Relaxed surfaces of Cs2ZnTe2 (P42/mcm)

Miller indices refer to the conventional cell with roughly a = 7.7 Å, c = 7.1 Å. A slab's termination, or an adsorbate's site, needn't be the most stable one. Unless it was free, the lattice is the bulk crystal's, which may come from another functional.

A (100) slab (8 Cs, 8 Te and 4 Zn atoms), relaxed in r2SCAN+rVV10:
20
Lattice="7.1525 0 0 0 7.6218 0 0 0 28.5702" pbc="T T F"
Cs 3.576 2.398 8.253
Cs 0 5.224 8.253
Te 0 1.399 8.995
Te 3.576 6.223 8.995
Zn 1.788 0 10.452
Zn 5.364 0 10.452
Te 3.576 1.448 11.908
Te 0 6.173 11.908
Cs 0 2.267 12.757
Cs 3.576 5.355 12.757
Cs 3.576 2.267 15.813
Cs 0 5.355 15.813
Te 0 1.448 16.663
Te 3.576 6.173 16.663
Zn 1.788 0 18.118
Zn 5.364 0 18.118
Te 3.576 1.399 19.575
Te 0 6.223 19.575
Cs 0 2.398 20.318
Cs 3.576 5.224 20.318

A (310) slab (20 Cs, 20 Te and 10 Zn atoms), relaxed in r2SCAN+rVV10:
50
Lattice="7.1525 0 0 0 24.1023 0 0 0 31.7995" pbc="T T F"
Cs 3.576 20.647 8.151
Te 0 20.092 9.219
Cs 0 16.25 9.704
Te 3.576 17.403 10.095
Cs 3.576 13.559 10.687
Zn 1.784 19.209 11.023
Zn 5.368 19.209 11.023
Te 0 12.892 11.719
Te 3.576 21.049 11.898
Cs 0 9.092 12.165
Cs 0 22.025 12.543
Te 3.576 10.233 12.621
Te 0 18.295 12.877
Cs 3.576 6.368 13.057
Zn 1.795 12.029 13.545
Zn 5.357 12.029 13.545
Cs 3.576 17.815 13.934
Te 0 5.697 14.068
Cs 0 1.927 14.544
Te 3.576 13.859 14.463
Te 3.576 3.017 14.95
Cs 0 14.923 14.968
Cs 3.576 23.152 15.297
Te 0 11.127 15.375
Zn 1.8 4.82 15.9
Zn 5.353 4.82 15.9
Te 0 22.616 16.425
Cs 3.576 10.591 16.503
Te 3.576 6.624 16.85
Cs 0 18.82 16.832
Cs 0 7.714 17.256
Te 3.576 19.884 17.336
Te 0 3.944 17.732
Cs 3.576 15.928 17.866
Zn 1.795 21.714 18.254
Zn 5.357 21.714 18.254
Cs 3.576 3.273 18.743
Te 0 15.449 18.922
Te 3.576 23.51 19.178
Cs 0 11.718 19.256
Cs 0 0.549 19.634
Te 3.576 12.694 19.901
Te 0 20.851 20.08
Zn 1.784 14.534 20.777
Zn 5.368 14.534 20.777
Cs 3.576 20.184 21.112
Te 3.576 16.34 21.705
Cs 0 17.493 22.096
Te 0 13.651 22.58
Cs 3.576 13.096 23.648

A (102) slab (16 Cs, 16 Te and 8 Zn atoms), relaxed in r2SCAN+rVV10:
40
Lattice="7.6218 0 0 0 16.8382 0 0 0 28.1085" pbc="T T F"
Cs 1.824 6.391 8.253
Te 5.72 7.164 8.315
Cs 5.797 14.81 8.253
Te 1.902 15.584 8.315
Zn 0.746 0.592 9.544
Zn 6.876 9.011 9.544
Cs 5.388 3.511 9.673
Cs 2.234 11.93 9.673
Te 1.544 2.959 10.232
Te 6.078 11.379 10.232
Te 6.408 0.186 11.331
Te 1.214 8.605 11.331
Cs 5.031 7.821 12.031
Cs 2.59 16.24 12.031
Zn 0.08 2.306 12.414
Zn 7.542 10.725 12.414
Cs 2.194 5.162 13.14
Cs 5.428 13.582 13.14
Te 6.139 4.28 13.422
Te 1.483 12.699 13.422
Te 1.483 1.797 14.687
Te 6.139 10.216 14.687
Cs 5.428 0.914 14.968
Cs 2.194 9.333 14.968
Zn 7.542 3.771 15.695
Zn 0.08 12.19 15.695
Cs 5.031 6.674 16.078
Cs 2.59 15.093 16.078
Te 1.214 5.89 16.778
Te 6.408 14.309 16.778
Te 6.078 3.117 17.877
Te 1.544 11.536 17.877
Cs 2.234 2.566 18.435
Cs 5.388 10.985 18.435
Zn 6.876 5.484 18.565
Zn 0.746 13.904 18.565
Te 5.72 7.331 19.794
Te 1.902 15.75 19.794
Cs 1.824 8.104 19.855
Cs 5.797 16.524 19.855

A (101) slab (12 Cs, 12 Te and 6 Zn atoms), relaxed in r2SCAN+rVV10:
30
Lattice="7.6218 0 0 0 10.4523 0 0 0 30.0585" pbc="T T F"
Cs 4.562 2.859 8.035
Te 2.26 9.921 8.307
Te 0.939 3.912 8.512
Cs 6.237 8.596 8.586
Zn 0.744 1.391 8.917
Cs 2.304 6.707 10.717
Te 6.466 1.25 10.834
Zn 7.553 3.771 10.973
Te 6.082 5.962 11.448
Cs 2.54 0.801 11.787
Te 1.487 3.948 13.262
Cs 5.31 8.965 13.549
Zn 7.614 6.154 13.662
Cs 5.455 3.188 13.961
Te 1.401 8.425 14.056
Te 6.221 6.258 16.002
Cs 2.166 1.043 16.098
Zn 0.007 8.53 16.396
Cs 2.311 5.718 16.509
Te 6.135 0.283 16.796
Cs 5.082 3.43 18.272
Te 1.54 8.722 18.61
Zn 0.069 0.46 19.086
Te 1.156 2.981 19.224
Cs 5.318 7.976 19.342
Zn 6.878 2.84 21.142
Te 6.683 0.319 21.546
Cs 1.385 6.087 21.472
Te 5.362 4.762 21.751
Cs 3.06 1.372 22.023

A (301) slab (20 Cs, 20 Te and 10 Zn atoms), relaxed in r2SCAN+rVV10:
50
Lattice="7.6218 0 0 0 22.7709 0 0 0 30.2611" pbc="T T F"
Cs 2.365 20.746 8.374
Te 6.149 20.906 8.849
Cs 5.228 1.713 9.405
Zn 6.784 18.758 10.106
Te 1.414 1.293 10.164
Te 5.553 16.611 10.498
Cs 2.424 4.956 10.654
Zn 7.503 21.971 10.9
Cs 1.631 16.005 11.138
Te 6.281 4.737 11.362
Te 1.126 19.679 11.731
Cs 5.301 8.314 11.838
Zn 0.026 2.544 12.109
Te 1.466 8.05 12.611
Cs 4.988 19.667 12.761
Te 6.104 0.428 12.871
Cs 2.435 11.623 13.097
Zn 0.066 5.899 13.363
Cs 2.174 0.026 13.68
Te 6.252 11.403 13.709
Te 1.489 3.702 14.086
Cs 5.3 15.062 14.055
Zn 0.027 9.248 14.556
Cs 5.395 3.494 14.87
Te 1.41 14.777 14.922
Te 6.212 7.081 15.339
Cs 2.227 18.364 15.391
Zn 7.595 12.609 15.705
Cs 2.322 6.795 16.206
Te 6.133 18.155 16.175
Te 1.37 10.454 16.552
Cs 5.447 21.832 16.581
Zn 7.556 15.959 16.898
Cs 5.187 10.235 17.164
Te 1.518 21.429 17.39
Cs 2.634 2.19 17.5
Te 6.156 13.808 17.65
Zn 7.596 19.313 18.152
Cs 2.321 13.543 18.423
Te 6.495 2.179 18.53
Te 1.341 17.121 18.899
Cs 5.991 5.853 19.123
Zn 0.119 22.657 19.362
Cs 5.198 16.902 19.607
Te 2.069 5.246 19.763
Te 6.208 20.565 20.097
Zn 0.838 3.1 20.155
Cs 2.393 20.144 20.856
Te 1.473 0.951 21.412
Cs 5.257 1.112 21.887

A (201) slab (16 Cs, 16 Te and 8 Zn atoms), relaxed in r2SCAN+rVV10 with the first 16 atoms held:
40
Lattice="7.6218 0 0 0 16.2088 0 0 0 30.5017" pbc="T T F"
Zn 0 4.307 12.728
Te 1.438 2.052 13.157
Cs 2.284 10.115 13.235
Cs 5.338 1.654 13.903
Te 6.184 9.717 13.982
Zn 0 7.463 14.41
Te 6.184 5.208 14.838
Cs 5.338 13.271 14.917
Cs 2.284 4.811 15.585
Te 1.438 12.873 15.663
Zn 0 10.619 16.092
Te 1.438 8.365 16.52
Cs 2.284 0.219 16.598
Cs 5.338 7.967 17.267
Te 6.184 16.029 17.345
Zn 0 13.775 17.773
Cs 5.205 0.381 8.323
Te 1.411 0.395 8.853
Zn 0.728 14.301 9.773
Cs 2.347 3.859 9.893
Te 1.936 12.109 9.857
Cs 5.869 11.45 10.393
Te 6.176 3.373 10.62
Zn 0.034 1.165 11.021
Te 6.382 15.008 11.497
Cs 5.185 6.876 11.642
Te 1.364 6.571 12.274
Cs 2.562 14.826 12.484
Cs 5.06 3.256 18.018
Te 6.257 11.51 18.228
Cs 2.437 11.205 18.86
Te 1.24 3.073 19.005
Zn 7.588 0.708 19.48
Te 1.446 14.708 19.882
Cs 1.753 6.631 20.109
Te 5.686 5.973 20.645
Cs 5.275 14.223 20.609
Zn 6.894 3.78 20.728
Te 6.211 1.478 21.649
Cs 2.417 1.492 22.179

A (210) slab (12 Cs, 12 Te and 6 Zn atoms), relaxed in r2SCAN+rVV10:
30
Lattice="7.1525 0 0 0 17.0429 0 0 0 29.3263" pbc="T T F"
Cs 3.576 14.621 8.219
Te 0 14.222 9.355
Cs 0 10.495 10.327
Te 3.576 11.678 10.594
Zn 1.792 13.594 11.264
Zn 5.361 13.594 11.264
Cs 3.576 7.927 11.621
Te 3.576 15.539 11.875
Cs 0 16.607 12.344
Te 0 7.417 12.722
Te 0 12.956 13.217
Cs 0 3.762 13.744
Te 3.576 4.893 13.99
Cs 3.576 12.6 14.388
Zn 1.8 6.817 14.663
Zn 5.352 6.817 14.663
Cs 3.576 1.034 14.939
Te 3.576 8.741 15.336
Cs 0 9.872 15.582
Te 0 0.678 16.11
Te 0 6.217 16.604
Cs 0 14.07 16.983
Te 3.576 15.138 17.452
Cs 3.576 5.708 17.705
Zn 1.792 0.04 18.062
Zn 5.361 0.04 18.062
Te 3.576 1.956 18.733
Cs 0 3.139 18.999
Te 0 16.455 19.972
Cs 3.576 16.056 21.108

A (302) slab (20 Cs, 20 Te and 10 Zn atoms), relaxed in r2SCAN+rVV10 with the first 14 atoms held:
50
Lattice="7.6218 0 0 0 26.3209 0 0 0 26.3178" pbc="T T F"
Cs 5.338 10.339 11.914
Cs 2.284 23.499 11.914
Cs 5.338 5.655 12.332
Cs 2.284 18.816 12.332
Te 1.438 5.165 13.022
Te 6.184 18.326 13.022
Zn 0 2.874 13.159
Zn 0 16.035 13.159
Te 1.438 0.584 13.296
Te 6.184 13.744 13.296
Cs 5.338 0.094 13.985
Cs 2.284 13.254 13.985
Cs 2.284 8.571 14.403
Cs 5.338 21.731 14.403
Cs 2.457 12.908 8.189
Cs 5.165 26.068 8.189
Te 6.286 12.609 8.776
Te 1.335 25.77 8.776
Te 6.047 7.963 9.066
Te 1.575 21.123 9.066
Zn 7.145 10.215 9.246
Zn 0.477 23.375 9.246
Cs 2.063 7.375 9.636
Cs 5.559 20.535 9.636
Cs 2.391 2.698 10.32
Cs 5.231 15.858 10.32
Te 6.206 2.263 10.935
Te 1.416 15.424 10.935
Zn 0.024 13.145 11.034
Zn 7.598 26.306 11.034
Te 1.439 10.789 11.102
Te 6.182 23.95 11.102
Te 6.182 8.12 15.215
Te 1.439 21.281 15.215
Zn 7.598 5.764 15.284
Zn 0.024 18.924 15.284
Te 6.206 3.486 15.383
Te 1.416 16.646 15.383
Cs 2.391 3.051 15.997
Cs 5.231 16.212 15.997
Cs 5.559 11.535 16.682
Cs 2.063 24.695 16.682
Zn 0.477 8.694 17.072
Zn 7.145 21.855 17.072
Te 1.575 10.947 17.252
Te 6.047 24.107 17.252
Te 1.335 6.3 17.541
Te 6.286 19.461 17.541
Cs 5.165 6.002 18.129
Cs 2.457 19.162 18.129
